Relaxed structures: P21/c Pt5Se4(001) on C2/m Gd3BiO3(100)

3 cells of Pt5Se4(001) on 2 of Gd3BiO3(100), with [1-10] along [010]; the film is strained by +3.6% and −2.5% in the plane and −0.6% along its normal. The learned potential PET-MAD placed the film on the substrate, for up to three pairs of terminations. DFT then relaxed up to 6 Å on each side of the interface, with the rest of the substrate held and the rest of the film rigid, and the same atoms of each slab alone.

The strained slab of P21/c Pt5Se4(001) alone (45 Pt and 36 Se atoms), relaxed in r2SCAN+rVV10:
81
Lattice="7.8693 0 0 0 11.7942 0 0 0 28" pbc="T T F"
Se 4.059 2.976 6.881
Pt 6.441 2.995 6.936
Pt 1.195 6.926 6.936
Se 6.682 6.908 6.881
Se 1.436 10.839 6.88
Pt 3.818 10.857 6.936
Se 0.972 3.01 7.033
Se 3.595 6.941 7.032
Se 6.218 10.873 7.032
Pt 1.176 1.03 8.538
Pt 3.818 1.081 8.547
Pt 3.799 4.962 8.538
Pt 6.441 5.013 8.547
Pt 1.195 8.944 8.547
Pt 6.422 8.893 8.537
Pt 6.418 0.972 8.62
Pt 1.172 4.904 8.62
Pt 3.795 8.835 8.62
Se 3.559 2.991 10.065
Se 6.648 3.002 10.08
Se 1.402 6.933 10.08
Se 6.182 6.923 10.065
Se 0.936 10.854 10.065
Se 4.025 10.864 10.08
Pt 1.175 2.952 10.406
Pt 3.799 6.883 10.406
Pt 6.422 10.814 10.406
Pt 5.094 2.976 12.109
Pt 7.717 6.907 12.109
Pt 2.471 10.839 12.109
Se 1.704 1.388 12.396
Se 4.327 5.319 12.396
Se 6.95 9.251 12.396
Se 5.876 0.655 12.451
Se 0.63 4.586 12.451
Se 3.253 8.518 12.451
Pt 7.715 1.074 14.011
Pt 3.35 2.342 13.99
Pt 6.846 3.674 13.999
Pt 2.469 5.005 14.011
Pt 5.973 6.273 13.99
Pt 1.6 7.605 13.999
Pt 5.092 8.937 14.011
Pt 0.727 10.204 13.99
Pt 4.223 11.537 13.999
Se 5.193 2.765 15.544
Se 7.816 6.696 15.544
Se 2.569 10.628 15.544
Se 1.493 2.028 15.608
Se 4.116 5.96 15.608
Se 6.739 9.891 15.608
Pt 5.968 0.441 15.893
Pt 0.722 4.372 15.893
Pt 3.345 8.304 15.893
Pt 2.032 0.453 17.568
Pt 4.655 4.385 17.568
Pt 7.278 8.316 17.568
Se 4.421 0.396 17.939
Se 7.522 0.415 17.911
Se 2.275 4.346 17.911
Se 7.044 4.328 17.939
Se 1.798 8.259 17.939
Se 4.898 8.278 17.911
Pt 7.24 2.312 19.44
Pt 2.017 2.384 19.442
Pt 4.636 2.465 19.37
Pt 1.994 6.243 19.44
Pt 4.64 6.316 19.442
Pt 7.259 6.396 19.37
Pt 4.617 10.175 19.44
Pt 7.263 10.247 19.442
Pt 2.013 10.327 19.37
Se 2.214 0.422 20.931
Se 4.837 4.353 20.931
Se 7.46 8.285 20.931
Pt 4.613 0.428 21.044
Pt 7.236 4.36 21.044
Pt 1.99 8.291 21.044
Se 6.997 0.418 21.07
Se 1.75 4.349 21.07
Se 4.373 8.281 21.07
